Relaxed point defects in Cu2B2SeS3 (C2)

Each is one defect in a periodic cell, named by the atoms that it adds and removes. Nearby atoms may have rearranged, and its site needn't be the most stable one. Unless it was free, the lattice is the bulk crystal's, which may come from another functional.

Cu in place of one S atom (B16Cu17S23Se8, charge -2, atomic moments summing to 0.5 μB), loosely relaxed in r2SCAN:
64
Lattice="-4.873 0 8.9965 -10.4371 0 -0.0126 -2.4365 -10.0265 4.4983" pbc="T T T"
S -8.56 -1.182 1.357
B -10.052 -2.378 1.729
S -6.436 -3.909 2.237
S -1.218 -1.399 2.247
B -8.076 -4.896 2.686
B -2.819 -2.385 2.758
S -9.531 -3.666 3.088
S -4.306 -1.187 3.116
S -4.261 -6.142 3.195
Cu -5.951 -7.5 3.934
Cu -11.172 -5 3.931
Cu -5.951 -2.554 3.964
Se -12.803 -8.431 4.501
Se -7.627 -5.889 4.46
Se -2.464 -3.476 4.506
Se -7.629 -0.978 4.519
Cu -9.215 -7.562 5.032
Cu -9.377 -2.481 5.036
Cu -4.147 -9.903 5.139
Cu -4.105 -5.127 5.423
S -10.809 -6.153 5.839
S -11.028 -1.121 5.808
S -5.886 -8.665 5.905
S -5.788 -3.684 5.933
B -7.281 -9.957 6.215
B -12.473 -2.385 6.209
B -12.248 -7.314 6.255
B -7.283 -4.84 6.3
S -8.861 -9.003 6.731
S -8.871 -3.848 6.748
S -14.083 -1.427 6.729
Cu -14.081 -6.948 6.784
B -10.442 -9.962 7.25
B -5.507 -7.287 7.212
B -10.458 -4.861 7.216
B -5.273 -2.383 7.27
S -11.838 -8.686 7.54
S -11.951 -3.675 7.566
S -6.943 -6.148 7.654
S -6.714 -1.118 7.661
Cu -13.654 -5.066 8.119
Cu -13.586 -9.897 8.347
Cu -8.528 -7.57 8.443
Cu -8.368 -2.468 8.451
Se -10.124 -0.972 8.95
Se -4.94 -8.425 8.954
Se -10.133 -5.921 9.013
Se -15.297 -3.459 8.977
Cu -11.816 -7.547 9.53
Cu -11.813 -2.544 9.52
Cu -6.592 -10.018 9.591
Cu -6.586 -4.979 9.562
S -13.48 -6.139 10.251
S -8.233 -8.662 10.389
S -8.218 -3.658 10.38
B -14.927 -7.389 10.675
B -9.688 -9.899 10.76
B -9.677 -4.885 10.793
S -11.304 -8.926 11.235
S -6.086 -6.415 11.237
B -12.926 -9.902 11.705
B -7.683 -7.402 11.786
S -14.379 -8.663 12.072
Cu -16.033 -10.019 12.892

Cu in place of one Se atom (B16Cu17S24Se7, charge +1), loosely relaxed in r2SCAN:
64
Lattice="-4.873 0 8.9965 -10.4371 0 -0.0126 -2.4365 -10.0265 4.4983" pbc="T T T"
Cu -1.761 -0.076 0.552
S -8.612 -1.12 1.371
B -10.049 -2.389 1.741
S -6.443 -3.917 2.24
S -11.643 -1.411 2.251
B -8.052 -4.895 2.74
B -2.834 -2.384 2.751
S -4.276 -6.182 3.105
S -9.522 -3.667 3.11
S -4.299 -1.157 3.103
Cu -5.935 -7.499 3.918
Cu -11.174 -5.023 3.922
Cu -5.963 -2.491 3.919
Cu -2.462 -8.412 4.508
Se -7.653 -5.953 4.486
Se -2.443 -3.457 4.488
Se -7.671 -0.941 4.49
Cu -9.368 -7.509 5.055
Cu -4.145 -5.017 5.074
Cu -9.364 -2.51 5.064
S -5.748 -8.666 5.849
S -11.028 -6.198 5.859
S -5.788 -3.66 5.867
S -11.018 -1.156 5.862
B -7.244 -9.908 6.225
B -7.254 -4.889 6.24
B -12.481 -2.388 6.221
B -12.456 -7.394 6.301
S -8.856 -8.932 6.727
S -14.07 -6.447 6.716
S -8.872 -3.928 6.737
S -3.666 -1.417 6.714
B -10.483 -4.891 7.246
B -5.258 -2.4 7.248
B -10.477 -9.89 7.251
B -5.25 -7.4 7.252
S -11.955 -8.677 7.613
S -6.722 -6.175 7.614
S -11.959 -3.666 7.6
S -6.71 -1.125 7.617
Cu -13.6 -10.004 8.426
Cu -8.387 -7.52 8.408
Cu -13.613 -4.994 8.416
Cu -8.361 -2.479 8.399
Cu -13.582 -0.07 8.426
Se -4.879 -8.466 8.993
Se -10.088 -5.962 8.98
Se -4.886 -3.448 8.998
Se -10.097 -0.951 8.983
Cu -6.599 -10.011 9.55
Cu -11.793 -7.518 9.579
Cu -6.59 -5 9.584
Cu -11.813 -2.489 9.559
S -8.238 -8.684 10.36
S -13.459 -6.179 10.359
S -8.231 -3.654 10.36
B -9.71 -9.888 10.727
B -14.942 -7.397 10.726
B -9.697 -4.885 10.732
S -11.329 -8.934 11.242
S -6.111 -6.444 11.253
B -12.951 -9.915 11.75
B -7.723 -7.407 11.695
S -14.439 -8.674 12.113

Cu in place of one Se atom (B16Cu17S24Se7, charge -1), loosely relaxed in r2SCAN:
64
Lattice="-4.873 0 8.9965 -10.4371 0 -0.0126 -2.4365 -10.0265 4.4983" pbc="T T T"
S -8.629 -1.123 1.369
B -10.06 -2.386 1.746
S -6.457 -3.913 2.231
S -1.212 -1.392 2.227
B -8.067 -4.901 2.75
B -2.822 -2.375 2.733
S -4.27 -6.202 3.023
S -9.573 -3.705 3.106
S -4.292 -1.16 3.104
Cu -5.896 -7.499 3.936
Cu -11.251 -5.135 3.944
Cu -5.932 -2.533 3.926
Cu -11.172 -0.012 3.927
Cu -2.455 -7.972 4.494
Se -7.654 -5.972 4.484
Se -2.446 -3.449 4.492
Se -7.656 -1.02 4.495
Cu -3.885 -9.866 4.996
Cu -4.082 -5.139 5.042
Cu -9.407 -7.507 5.055
Cu -9.388 -2.531 5.052
Cu -4.163 -0.006 5.076
S -5.702 -8.695 5.857
S -11.045 -6.22 5.933
S -5.744 -3.699 5.874
S -11.021 -1.162 5.874
B -7.225 -9.913 6.215
B -7.243 -4.899 6.226
B -12.498 -2.376 6.241
B -12.439 -7.568 6.353
S -8.866 -8.966 6.695
S -8.854 -3.917 6.736
S -14.055 -6.484 6.784
S -3.663 -1.394 6.763
B -10.484 -4.877 7.237
B -5.252 -2.392 7.243
B -10.489 -9.936 7.28
B -5.239 -7.404 7.252
S -6.735 -6.184 7.596
S -11.967 -3.651 7.612
S -6.684 -1.119 7.628
S -11.893 -8.71 7.763
Cu -8.438 -7.479 8.322
Cu -13.618 -5.013 8.429
Cu -8.343 -2.467 8.384
Se -4.885 -8.48 8.996
Se -10.097 -5.91 8.982
Se -4.875 -3.454 8.996
Se -10.09 -0.962 8.982
Cu -6.571 -5.002 9.549
Cu -11.829 -2.464 9.573
Cu -11.758 -7.482 9.656
S -8.299 -8.699 10.214
S -8.215 -3.639 10.342
S -13.453 -6.179 10.373
B -9.701 -9.923 10.707
B -14.95 -7.392 10.727
B -9.695 -4.864 10.728
S -6.13 -6.471 11.181
S -11.317 -8.956 11.279
B -7.757 -7.539 11.616
B -12.968 -9.909 11.762
S -14.477 -8.686 12.117
Cu -16.313 -9.86 12.998

Cu in place of one Se atom (B16Cu17S24Se7, charge -3), loosely relaxed in r2SCAN:
64
Lattice="-4.873 0 8.9965 -10.4371 0 -0.0126 -2.4365 -10.0265 4.4983" pbc="T T T"
S -8.761 -1.015 1.317
B -10.108 -2.328 1.741
S -6.611 -3.739 2.177
S -1.267 -1.334 2.235
B -2.853 -2.348 2.705
B -8.109 -4.831 2.781
S -4.428 -5.824 3.079
S -9.652 -3.679 3.11
S -4.336 -1.17 3.081
Cu -4.459 -7.961 3.608
Cu -11.282 -5.206 3.942
Cu -5.988 -2.492 3.936
Se -7.752 -1.027 4.448
Se -7.614 -5.938 4.479
Se -2.429 -3.45 4.467
Cu -12.798 -8.264 4.683
Cu -4.085 -0.105 5.007
Cu -4.163 -9.9 5.053
Cu -9.406 -7.408 5.079
Cu -4.178 -4.989 5.119
Cu -9.464 -2.536 5.058
S -5.877 -8.594 5.879
S -5.824 -3.668 5.874
S -11.031 -1.122 5.883
S -11.09 -6.178 5.989
B -7.314 -4.882 6.233
B -12.491 -2.41 6.215
B -7.301 -9.844 6.26
B -12.505 -7.469 6.416
S -8.955 -8.919 6.738
S -3.665 -1.498 6.72
S -3.699 -6.398 6.826
S -8.909 -3.883 6.759
B -5.304 -2.433 7.245
B -10.598 -9.885 7.269
B -5.317 -7.357 7.267
B -10.524 -4.854 7.279
S -12.008 -3.634 7.617
S -6.696 -1.155 7.59
S -6.799 -6.132 7.651
S -11.946 -8.631 7.832
Cu -13.642 -9.993 8.44
Cu -8.482 -7.451 8.437
Cu -8.383 -2.393 8.399
Cu -13.691 -4.968 8.475
Se -4.901 -8.442 8.998
Se -10.133 -5.839 9.045
Se -4.968 -3.454 9.036
Se -10.138 -0.907 9.003
Cu -11.967 -2.322 9.506
Cu -6.663 -5.103 9.717
Cu -11.728 -7.458 9.753
S -8.217 -8.853 10.177
S -8.258 -3.566 10.318
S -13.452 -6.137 10.398
B -9.689 -9.979 10.638
B -14.916 -7.371 10.752
B -9.841 -4.682 10.789
S -11.192 -8.951 11.311
S -6.183 -6.653 11.292
B -12.882 -9.851 11.762
B -7.318 -8.294 11.754
S -14.34 -8.642 12.113
Cu -16.317 -9.67 12.36

Cu in place of one Se atom (B16Cu17S24Se7, charge -2, atomic moments summing to 0.7 μB), loosely relaxed in r2SCAN:
64
Lattice="-4.873 0 8.9965 -10.4371 0 -0.0126 -2.4365 -10.0265 4.4983" pbc="T T T"
S -8.751 -1.027 1.324
B -10.107 -2.337 1.746
S -6.59 -3.771 2.203
S -1.265 -1.347 2.254
B -2.862 -2.347 2.729
B -8.103 -4.845 2.792
S -4.376 -5.851 3.112
S -9.642 -3.681 3.11
S -4.333 -1.144 3.106
Cu -4.48 -7.974 3.616
Cu -11.277 -5.176 3.926
Cu -5.986 -2.483 3.936
Se -7.607 -5.954 4.482
Se -2.433 -3.443 4.48
Se -7.75 -1.015 4.451
Cu -12.754 -8.295 4.656
Cu -4.093 -0.043 5.05
Cu -4.154 -9.922 5.066
Cu -9.412 -7.404 5.071
Cu -4.187 -4.961 5.139
Cu -9.463 -2.533 5.06
S -5.848 -8.599 5.863
S -5.843 -3.653 5.885
S -11.039 -1.124 5.889
S -11.108 -6.186 5.964
B -7.289 -9.856 6.247
B -7.318 -4.889 6.229
B -12.487 -2.412 6.224
B -12.547 -7.459 6.406
S -8.943 -8.917 6.721
S -3.678 -1.503 6.718
S -3.702 -6.392 6.825
S -8.914 -3.897 6.757
B -10.588 -9.879 7.262
B -5.312 -7.356 7.261
B -10.527 -4.867 7.275
B -5.312 -2.431 7.264
S -6.797 -6.141 7.643
S -12.002 -3.642 7.619
S -6.712 -1.139 7.608
S -11.953 -8.632 7.812
Cu -13.633 -9.999 8.447
Cu -8.486 -7.449 8.404
Cu -8.391 -2.415 8.401
Cu -13.679 -4.959 8.473
Se -4.889 -8.437 8.989
Se -10.132 -5.856 9.045
Se -4.97 -3.461 9.041
Se -10.148 -0.921 9.005
Cu -11.964 -2.365 9.533
Cu -11.738 -7.468 9.736
Cu -6.674 -5.079 9.694
S -8.259 -8.799 10.187
S -8.271 -3.569 10.337
S -13.444 -6.133 10.39
B -9.713 -9.969 10.653
B -14.897 -7.363 10.732
B -9.825 -4.726 10.799
S -11.22 -8.946 11.316
S -6.159 -6.626 11.259
B -7.273 -8.228 11.7
B -12.903 -9.868 11.77
S -14.356 -8.631 12.107
Cu -16.321 -9.676 12.323

B in place of one S atom (B17Cu16S23Se8, charge +1), relaxed in r2SCAN:
64
Lattice="-4.873 0 8.9965 -10.4371 0 -0.0126 -2.4365 -10.0265 4.4983" pbc="T T T"
Cu -1.708 0 0.583
S -8.562 -1.163 1.365
B -10.037 -2.398 1.734
S -6.429 -3.905 2.246
S -11.644 -1.434 2.238
B -8.06 -4.869 2.697
B -2.821 -2.41 2.754
S -9.526 -3.674 3.102
S -4.286 -1.155 3.11
S -4.261 -6.142 3.223
Cu -5.953 -7.483 3.905
Cu -11.172 -5.028 3.936
Cu -5.939 -2.467 3.933
Cu -11.17 -0.002 3.925
Se -7.678 -5.951 4.439
Se -12.881 -8.445 4.532
Se -2.452 -3.474 4.524
Se -7.656 -0.951 4.507
Cu -9.366 -7.528 5.052
Cu -9.367 -2.507 5.061
Cu -4.063 -5.162 5.465
S -5.783 -8.669 5.829
S -10.992 -6.18 5.906
S -5.779 -3.669 5.864
S -11.016 -1.158 5.862
B -7.262 -9.894 6.243
B -7.287 -4.877 6.217
B -12.489 -2.377 6.232
B -12.511 -7.353 6.346
S -8.862 -8.934 6.741
S -8.879 -3.909 6.747
S -3.651 -1.39 6.742
B -14.045 -6.728 6.759
B -5.23 -7.275 7.153
B -5.271 -2.368 7.246
B -10.471 -9.909 7.257
B -10.477 -4.901 7.263
S -11.935 -8.71 7.625
S -6.765 -6.166 7.56
S -11.992 -3.688 7.611
S -6.73 -1.149 7.619
Cu -13.731 -5.124 8.077
Cu -8.386 -7.51 8.435
Cu -8.394 -2.478 8.427
Se -4.858 -8.422 8.905
Se -10.081 -5.955 9.034
Se -4.869 -3.45 8.97
Se -10.112 -0.942 8.975
Cu -6.581 -10.004 9.54
Cu -6.575 -5.011 9.531
Cu -11.791 -2.517 9.527
Cu -11.794 -7.509 9.562
S -13.482 -6.146 10.234
S -8.214 -8.653 10.392
S -8.218 -3.669 10.373
B -9.688 -9.894 10.748
B -14.929 -7.396 10.673
B -9.685 -4.874 10.79
S -11.299 -8.921 11.231
S -6.09 -6.421 11.23
B -12.923 -9.89 11.728
B -7.688 -7.394 11.8
S -14.389 -8.656 12.068
Cu -16.041 -9.996 12.928

B in place of one S atom (B17Cu16S23Se8, charge -1), loosely relaxed in r2SCAN:
64
Lattice="-4.873 0 8.9965 -10.4371 0 -0.0126 -2.4365 -10.0265 4.4983" pbc="T T T"
S -8.573 -1.159 1.36
B -10.031 -2.399 1.735
S -6.426 -3.928 2.237
S -11.649 -1.429 2.227
B -8.039 -4.899 2.739
B -2.801 -2.427 2.75
S -4.279 -6.181 3.119
S -9.531 -3.697 3.102
S -4.296 -1.168 3.114
Cu -5.94 -7.519 3.914
Cu -5.949 -2.512 3.924
Cu -11.17 -0.02 3.925
Cu -11.004 -5.313 4.224
Se -2.458 -8.457 4.509
Se -7.629 -5.958 4.479
Se -12.765 -3.532 4.499
Se -7.657 -0.95 4.466
Cu -4.141 -10.023 5.069
Cu -9.663 -7.214 5.054
Cu -4.084 -5.026 5.083
Cu -9.354 -2.54 5.063
S -5.792 -8.678 5.872
S -5.757 -3.679 5.859
S -11.004 -1.17 5.877
B -11.121 -6.172 6.087
B -7.27 -9.879 6.217
B -7.262 -4.882 6.231
B -12.394 -7.304 6.25
B -12.465 -2.42 6.253
S -8.932 -8.869 6.66
S -8.871 -3.95 6.748
S -14.077 -1.425 6.721
S -14.093 -6.444 6.758
B -10.502 -9.882 7.23
B -5.272 -7.392 7.249
B -10.549 -4.988 7.176
B -5.256 -2.398 7.236
S -11.96 -8.689 7.6
S -6.753 -6.18 7.605
S -11.951 -3.667 7.613
S -6.729 -1.173 7.598
Cu -8.428 -7.512 8.404
Cu -13.615 -5.004 8.423
Cu -8.385 -2.528 8.419
Se -4.873 -8.474 8.993
Se -10.113 -5.961 9.002
Se -4.885 -3.457 8.992
Se -10.083 -0.953 8.988
Cu -6.577 -10.022 9.569
Cu -11.794 -7.546 9.564
Cu -6.581 -5.039 9.569
Cu -11.798 -2.5 9.558
S -8.225 -8.685 10.347
S -13.436 -6.179 10.355
S -8.215 -3.681 10.372
B -9.686 -9.919 10.722
B -14.911 -7.406 10.726
B -9.687 -4.911 10.741
S -11.294 -8.952 11.234
S -16.519 -6.438 11.23
B -12.921 -9.91 11.742
B -7.686 -7.429 11.748
S -14.372 -8.666 12.113
Cu -16.054 -9.992 12.906

B in place of one S atom (B17Cu16S23Se8, charge -3), loosely relaxed in r2SCAN:
64
Lattice="-4.873 0 8.9965 -10.4371 0 -0.0126 -2.4365 -10.0265 4.4983" pbc="T T T"
S -8.509 -1.223 1.353
B -10.02 -2.391 1.719
S -11.627 -1.397 2.23
S -6.434 -3.96 2.304
B -8.063 -4.92 2.764
B -2.821 -2.385 2.751
S -9.546 -3.679 3.09
S -4.296 -1.166 3.104
S -4.26 -6.207 3.246
Cu -5.939 -2.534 3.949
Cu -5.967 -7.535 3.962
Cu -11.069 -5.012 4.271
Se -12.811 -8.513 4.474
Se -7.719 -6.007 4.515
Se -2.468 -3.437 4.461
Se -7.618 -0.962 4.512
Cu -9.38 -2.442 5.003
Cu -4.157 -9.95 5.124
Cu -9.648 -7.463 5.144
Cu -4.111 -5.041 5.189
S -11.037 -1.1 5.806
S -5.842 -8.663 5.926
B -11.671 -7.572 5.916
S -5.799 -3.684 5.897
B -11.014 -6.156 5.957
B -7.275 -9.906 6.242
B -7.324 -4.864 6.237
B -12.526 -2.359 6.179
B -10.581 -4.737 6.464
S -8.847 -8.964 6.734
S -8.879 -3.852 6.67
S -3.689 -1.409 6.716
S -3.809 -6.512 6.816
B -10.425 -9.96 7.257
B -5.391 -7.271 7.32
B -5.289 -2.404 7.258
S -11.926 -3.673 7.405
S -11.799 -8.682 7.492
S -6.913 -6.144 7.651
S -6.749 -1.159 7.653
Cu -13.567 -9.874 8.347
Cu -13.562 -5.035 8.333
Cu -13.595 -0.054 8.393
Cu -8.583 -7.491 8.455
Cu -8.422 -2.553 8.453
Se -4.934 -8.434 9.035
Se -15.292 -3.474 8.976
Se -10.106 -0.961 8.967
Se -10.118 -5.835 9.095
Cu -11.695 -7.521 9.506
Cu -11.756 -2.655 9.475
Cu -6.603 -9.998 9.569
Cu -6.597 -5.011 9.596
S -8.24 -8.659 10.383
S -13.438 -6.184 10.367
S -8.236 -3.683 10.422
B -9.689 -9.897 10.767
B -14.921 -7.382 10.764
B -9.698 -5.012 10.848
S -11.309 -8.932 11.233
S -16.508 -6.392 11.312
B -12.931 -9.906 11.717
B -7.668 -7.424 11.802
S -14.376 -8.681 12.13

B in place of one S atom (B17Cu16S23Se8, charge -2, atomic moments summing to 0.7 μB), loosely relaxed in r2SCAN:
64
Lattice="-4.873 0 8.9965 -10.4371 0 -0.0126 -2.4365 -10.0265 4.4983" pbc="T T T"
S -8.552 -1.189 1.356
B -10.032 -2.391 1.73
S -11.635 -1.406 2.246
S -6.432 -3.952 2.253
B -8.058 -4.918 2.745
B -2.802 -2.414 2.77
S -4.286 -6.185 3.118
S -9.532 -3.684 3.099
S -4.283 -1.18 3.116
Cu -5.959 -7.513 3.938
Cu -5.923 -2.549 3.926
Cu -11.016 -5.201 4.135
Se -12.818 -8.451 4.468
Se -7.691 -5.976 4.51
Se -12.816 -3.521 4.485
Se -7.624 -0.982 4.491
Cu -9.364 -2.503 5.05
Cu -4.125 -9.938 5.127
Cu -9.693 -7.309 5.113
Cu -4.135 -5.052 5.112
S -11.024 -1.139 5.835
S -5.832 -8.658 5.907
S -5.802 -3.676 5.889
B -11.725 -7.474 5.958
B -11.04 -6.043 6.013
B -7.258 -9.904 6.227
B -12.481 -2.417 6.225
B -7.315 -4.86 6.265
S -8.874 -8.959 6.679
S -3.66 -1.439 6.708
S -3.823 -6.484 6.782
S -8.876 -3.859 6.762
B -10.521 -4.89 7.101
B -10.448 -9.947 7.248
B -5.277 -2.398 7.249
B -5.385 -7.289 7.293
S -11.829 -8.675 7.487
S -11.971 -3.651 7.595
S -6.711 -1.12 7.635
S -6.903 -6.157 7.652
Cu -13.58 -9.912 8.376
Cu -8.539 -7.545 8.399
Cu -13.655 -5.049 8.358
Cu -8.368 -2.473 8.446
Cu -13.62 -0.034 8.375
Se -4.918 -8.451 9.008
Se -10.142 -5.906 8.969
Se -4.884 -3.457 8.995
Se -10.097 -0.958 8.976
Cu -11.783 -7.555 9.486
Cu -6.589 -10.015 9.575
Cu -6.591 -5.003 9.579
Cu -11.798 -2.536 9.556
S -8.239 -8.667 10.341
S -13.443 -6.182 10.346
S -8.221 -3.663 10.376
B -9.691 -9.902 10.733
B -14.915 -7.409 10.732
B -9.69 -4.922 10.736
S -11.309 -8.929 11.218
S -16.512 -6.419 11.236
B -12.928 -9.908 11.726
B -7.67 -7.418 11.744
S -14.379 -8.677 12.121

B in place of one Se atom (B17Cu16S24Se7, charge -1), loosely relaxed in r2SCAN:
64
Lattice="-4.873 0 8.9965 -10.4371 0 -0.0126 -2.4365 -10.0265 4.4983" pbc="T T T"
S -8.566 -1.174 1.34
B -10.028 -2.401 1.73
S -6.437 -3.936 2.243
S -11.625 -1.402 2.205
B -8.046 -4.92 2.749
B -2.806 -2.377 2.737
S -4.296 -6.152 3.137
S -9.511 -3.678 3.104
S -4.271 -1.149 3.102
Cu -5.915 -7.551 3.92
Cu -11.167 -4.979 3.915
Cu -5.951 -2.48 3.908
B -2.436 -8.168 4.483
Se -7.641 -5.992 4.486
Se -2.446 -3.434 4.494
Se -7.665 -0.941 4.481
Cu -3.608 -9.832 4.939
Cu -9.374 -7.549 5.06
Cu -4.157 -4.987 5.083
Cu -9.365 -2.493 5.063
S -5.632 -8.722 5.834
S -11.014 -6.169 5.825
S -5.804 -3.665 5.862
S -11.032 -1.149 5.866
B -12.537 -7.445 6.002
B -7.193 -9.913 6.207
B -7.263 -4.912 6.232
B -12.501 -2.374 6.241
S -8.819 -8.945 6.726
S -3.647 -6.439 6.727
S -8.875 -3.939 6.729
S -3.677 -1.413 6.777
B -10.494 -9.91 7.217
B -5.235 -7.401 7.217
B -10.493 -4.922 7.222
B -5.286 -2.402 7.247
S -11.936 -8.663 7.524
S -6.743 -6.209 7.592
S -11.962 -3.678 7.596
S -6.754 -1.173 7.63
Cu -13.587 -9.984 8.395
Cu -13.609 -5.047 8.427
Cu -8.39 -2.528 8.413
Cu -8.398 -7.554 8.47
Se -4.885 -8.458 8.996
Se -10.102 -5.973 8.983
Se -4.887 -3.484 8.993
Se -10.093 -0.964 8.984
Cu -11.818 -7.558 9.513
Cu -6.609 -10.001 9.6
Cu -6.596 -5.056 9.584
Cu -11.799 -2.532 9.563
S -8.256 -8.667 10.44
S -13.454 -6.208 10.387
S -8.224 -3.67 10.37
B -9.7 -9.906 10.749
B -9.699 -4.911 10.75
B -14.957 -7.405 10.769
S -11.357 -8.946 11.238
S -16.54 -6.451 11.266
B -12.987 -9.918 11.766
B -7.684 -7.464 11.963
S -14.536 -8.729 12.14
Cu -16.582 -9.795 13.052

B in place of one Se atom (B17Cu16S24Se7, charge -3), loosely relaxed in r2SCAN:
64
Lattice="-4.873 0 8.9965 -10.4371 0 -0.0126 -2.4365 -10.0265 4.4983" pbc="T T T"
S -8.645 -1.092 1.275
B -10.059 -2.378 1.697
S -6.519 -3.798 2.21
S -1.235 -1.416 2.22
B -8.06 -4.84 2.734
B -2.828 -2.395 2.737
S -4.378 -6.044 3.044
S -9.563 -3.646 3.089
S -4.308 -1.165 3.095
Cu -5.913 -7.477 3.897
Cu -11.166 -5.051 3.936
Cu -11.186 -0.053 3.949
Cu -5.965 -2.476 3.954
B -2.438 -8.331 4.491
Se -7.654 -5.906 4.488
Se -2.443 -3.445 4.495
Se -7.671 -0.934 4.486
Cu -4.164 -5.068 5.046
Cu -9.359 -2.483 5.046
Cu -4.13 -0.054 5.038
Cu -9.416 -7.474 5.089
Cu -3.825 -9.704 5.163
S -5.853 -8.681 5.867
S -10.932 -6.024 5.923
S -5.746 -3.648 5.888
S -11.003 -1.159 5.878
B -13.046 -8.109 6.028
B -7.304 -9.874 6.243
B -12.482 -2.388 6.243
B -7.251 -4.834 6.253
S -3.716 -6.618 6.647
S -8.923 -8.923 6.756
S -8.781 -3.788 6.783
S -14.071 -1.415 6.753
B -10.574 -9.908 7.215
B -5.344 -7.402 7.241
B -10.383 -4.811 7.172
B -5.25 -2.38 7.278
S -12.034 -8.735 7.571
S -6.779 -6.154 7.628
S -11.95 -3.647 7.594
S -6.67 -1.093 7.696
Cu -13.581 -5.138 8.284
Cu -8.448 -7.491 8.506
Cu -8.329 -2.409 8.496
Se -4.877 -8.473 8.99
Se -10.098 -5.848 8.982
Se -4.872 -3.513 8.987
Se -10.106 -0.926 8.988
Cu -11.752 -7.498 9.471
Cu -11.868 -2.429 9.507
Cu -6.609 -5.132 9.698
S -13.405 -6.151 10.344
S -8.154 -8.733 10.393
S -8.232 -3.651 10.381
B -14.845 -7.391 10.729
B -9.618 -9.902 10.755
B -9.794 -4.813 10.807
S -11.261 -8.926 11.204
S -16.471 -6.609 11.32
B -12.888 -9.879 11.735
B -7.162 -8.086 11.939
S -14.331 -8.673 12.097
Cu -16.362 -9.701 12.814

B in place of one Se atom (B17Cu16S24Se7, charge -2, atomic moments summing to 0.7 μB), loosely relaxed in r2SCAN:
64
Lattice="-4.873 0 8.9965 -10.4371 0 -0.0126 -2.4365 -10.0265 4.4983" pbc="T T T"
S -8.629 -1.102 1.293
B -10.044 -2.388 1.705
S -6.52 -3.81 2.21
S -1.218 -1.422 2.227
B -8.059 -4.851 2.743
B -2.832 -2.39 2.732
S -4.367 -6.037 3.038
S -9.556 -3.652 3.098
S -4.298 -1.155 3.093
Cu -5.878 -7.476 3.902
Cu -11.179 -5.022 3.919
Cu -5.961 -2.476 3.945
Cu -11.175 -0.03 3.931
B -2.454 -8.337 4.485
Se -7.642 -5.923 4.487
Se -2.455 -3.438 4.489
Se -7.666 -0.94 4.486
Cu -4.187 -5.053 5.04
Cu -9.359 -2.484 5.049
Cu -3.815 -9.759 5.142
Cu -9.391 -7.471 5.096
Cu -4.139 -0.05 5.05
S -5.801 -8.672 5.863
S -10.952 -6.054 5.875
S -5.764 -3.639 5.888
S -11.009 -1.155 5.873
B -13.009 -8.015 6.056
B -7.274 -9.887 6.229
B -7.253 -4.85 6.246
B -12.482 -2.39 6.233
S -8.888 -8.919 6.746
S -3.714 -6.569 6.679
S -8.805 -3.828 6.761
S -14.074 -1.417 6.76
B -10.539 -9.905 7.211
B -10.421 -4.844 7.171
B -5.333 -7.394 7.254
B -5.251 -2.388 7.283
S -12.007 -8.707 7.563
S -6.776 -6.162 7.629
S -11.961 -3.661 7.585
S -6.684 -1.103 7.684
Cu -13.589 -5.107 8.333
Cu -8.438 -7.496 8.504
Cu -8.335 -2.441 8.459
Se -4.876 -8.474 8.998
Se -10.101 -5.867 8.975
Se -4.884 -3.511 8.999
Se -10.102 -0.938 8.986
Cu -11.753 -7.501 9.482
Cu -11.866 -2.45 9.503
Cu -6.62 -5.124 9.694
S -8.17 -8.722 10.406
S -13.406 -6.165 10.359
S -8.23 -3.643 10.366
B -14.849 -7.398 10.742
B -9.643 -9.893 10.756
B -9.792 -4.807 10.797
S -11.282 -8.92 11.218
S -16.471 -6.599 11.317
B -12.903 -9.891 11.743
B -7.189 -8.033 11.933
S -14.36 -8.685 12.118
Cu -16.4 -9.704 12.833

B in place of one Cu atom (B17Cu15S24Se8, charge +2), loosely relaxed in r2SCAN:
64
Lattice="-4.873 0 8.9965 -10.4371 0 -0.0126 -2.4365 -10.0265 4.4983" pbc="T T T"
S -8.537 -1.158 1.402
B -9.972 -2.337 1.805
S -6.423 -3.927 2.238
S -11.629 -1.255 2.379
B -8.033 -4.898 2.752
B -2.894 -2.343 2.791
S -4.264 -6.164 3.097
S -9.52 -3.674 3.13
S -4.366 -1.153 3.095
Cu -5.943 -7.463 3.913
Cu -11.169 -5.081 3.903
Cu -5.948 -2.563 3.952
Se -2.445 -8.483 4.51
Se -7.663 -5.964 4.497
Se -2.454 -3.469 4.452
Se -7.623 -0.995 4.541
Cu -4.16 -10.018 5.092
Cu -9.373 -7.526 5.061
Cu -4.17 -5.008 5.062
Cu -9.358 -2.528 5.082
Cu -4.141 0 5.051
S -10.971 -1.023 5.623
S -5.837 -8.685 5.822
S -11.054 -6.245 5.912
S -5.785 -3.676 5.913
B -12.527 -2.389 6.124
B -7.318 -9.907 6.2
B -12.587 -7.4 6.236
B -7.255 -4.914 6.256
S -3.693 -6.415 6.75
S -8.877 -3.944 6.741
S -14.075 -1.401 6.713
S -8.937 -8.941 6.755
B -5.277 -7.438 7.179
B -10.505 -4.901 7.233
B -10.486 -9.998 7.321
B -5.266 -2.372 7.269
S -11.943 -3.603 7.529
S -6.727 -6.22 7.646
S -6.727 -1.148 7.633
S -12.109 -8.816 7.749
B -13.657 -9.987 8.374
Cu -8.403 -7.538 8.431
Cu -13.631 -4.945 8.428
Cu -8.397 -2.483 8.404
Cu -13.59 -0.008 8.432
Se -15.215 -8.61 8.904
Se -10.126 -0.954 8.912
Se -10.082 -5.94 8.978
Se -15.333 -3.368 9.05
Cu -11.801 -2.54 9.538
Cu -11.763 -7.478 9.556
Cu -6.551 -4.994 9.583
S -8.193 -8.686 10.365
S -13.43 -6.168 10.351
S -8.189 -3.613 10.354
B -9.668 -4.871 10.735
B -9.664 -9.897 10.75
B -14.833 -7.427 10.761
S -11.252 -8.891 11.228
S -16.483 -6.493 11.169
B -12.861 -9.83 11.675
B -7.682 -7.416 11.737
S -14.356 -8.698 12.09
